Relaxed crystal structures

La2Be2SiO7 (P21), relaxed in r2SCAN:
{"group": "P2_1", "cell": {"a": 7.635, "b": 7.583, "c": 4.974, "beta": 89.47}, "sites": [["La", "2a", 0.8964, 0.661, 0.5028], ["La", "2a", 0.5655, 0.3232, 0.4775], ["Be", "2a", 0.7417, -0.0138, -0.0014], ["Si", "2a", 0.1115, 0.845, 0.0461], ["Be", "2a", 0.3967, 0.1299, 0.0377], ["O", "2a", 0.2591, 0.9784, 0.1608], ["O", "2a", 0.1111, 0.8515, 0.7212], ["O", "2a", 0.3829, 0.1281, 0.7142], ["O", "2a", 0.9261, 0.9119, 0.1848], ["O", "2a", 0.1555, 0.6529, 0.1781], ["O", "2a", 0.5851, 0.0737, 0.1763], ["O", "2a", 0.3177, 0.3168, 0.1863]]}

La2Be2SiO7 (P-421m), relaxed in r2SCAN:
{"group": "P-42_1m", "cell": {"a": 7.57, "c": 4.941}, "sites": [["La", "4e", 0.1621, 0.6621, 0.4965], ["Be", "4e", 0.3658, 0.8658, 0.0332], ["Si", "2a", 0, 0, 0], ["O", "2c", 0, 0.5, 0.8368], ["O", "4e", 0.359, 0.859, 0.7137], ["O", "8f", 0.0754, 0.1645, 0.8164]]}

La2Be2SnO7 (P-421m), relaxed in r2SCAN:
{"group": "P-42_1m", "cell": {"a": 7.86, "c": 5.011}, "sites": [["La", "4e", 0.1599, 0.6599, 0.4983], ["Be", "4e", 0.3687, 0.8687, 0.0545], ["Sn", "2a", 0, 0, 0], ["O", "2c", 0, 0.5, 0.8275], ["O", "4e", 0.3532, 0.8532, 0.7394], ["O", "8f", 0.078, 0.1858, 0.7767]]}

Ca2La2SnO7 (P21), relaxed in r2SCAN:
{"group": "P2_1", "cell": {"a": 5.832, "b": 5.93, "c": 10.747, "beta": 105.59}, "sites": [["La", "2a", 0.5504, 0.955, 0.628], ["La", "2a", 0.0732, 0.449, 0.6279], ["Ca", "2a", 0.735, 0.0466, 0.0017], ["Ca", "2a", 0.15, 0.0015, 0.8173], ["Sn", "2a", 0.6651, 0.5006, 0.8084], ["O", "2a", 0.3827, 0.321, 0.8367], ["O", "2a", 0.4988, 0.7956, 0.8423], ["O", "2a", 0.9035, 0.7017, 0.7473], ["O", "2a", 0.8148, 0.2262, 0.7374], ["O", "2a", 0.8783, 0.4251, 0.984], ["O", "2a", 0.4531, 0.5427, 0.5952], ["O", "2a", 0.1425, 0.0462, 0.5845]]}

Y2Be2SiO7 (P21), relaxed in LDA:
{"group": "P2_1", "cell": {"a": 7.231, "b": 7.21, "c": 4.729, "beta": 88.59}, "sites": [["Y", "2a", 0.894, 0.659, 0.505], ["Y", "2a", 0.5585, 0.335, 0.4699], ["Be", "2a", 0.7489, -0.0112, 0.0052], ["Si", "2a", 0.1096, 0.8438, 0.0499], ["Be", "2a", 0.3996, 0.1355, 0.0426], ["O", "2a", 0.2684, 0.9731, 0.1809], ["O", "2a", 0.1137, 0.8533, 0.7093], ["O", "2a", 0.3838, 0.132, 0.7077], ["O", "2a", 0.9208, 0.9183, 0.2125], ["O", "2a", 0.1385, 0.6423, 0.1905], ["O", "2a", 0.592, 0.0877, 0.1909], ["O", "2a", 0.3122, 0.3212, 0.1977]]}
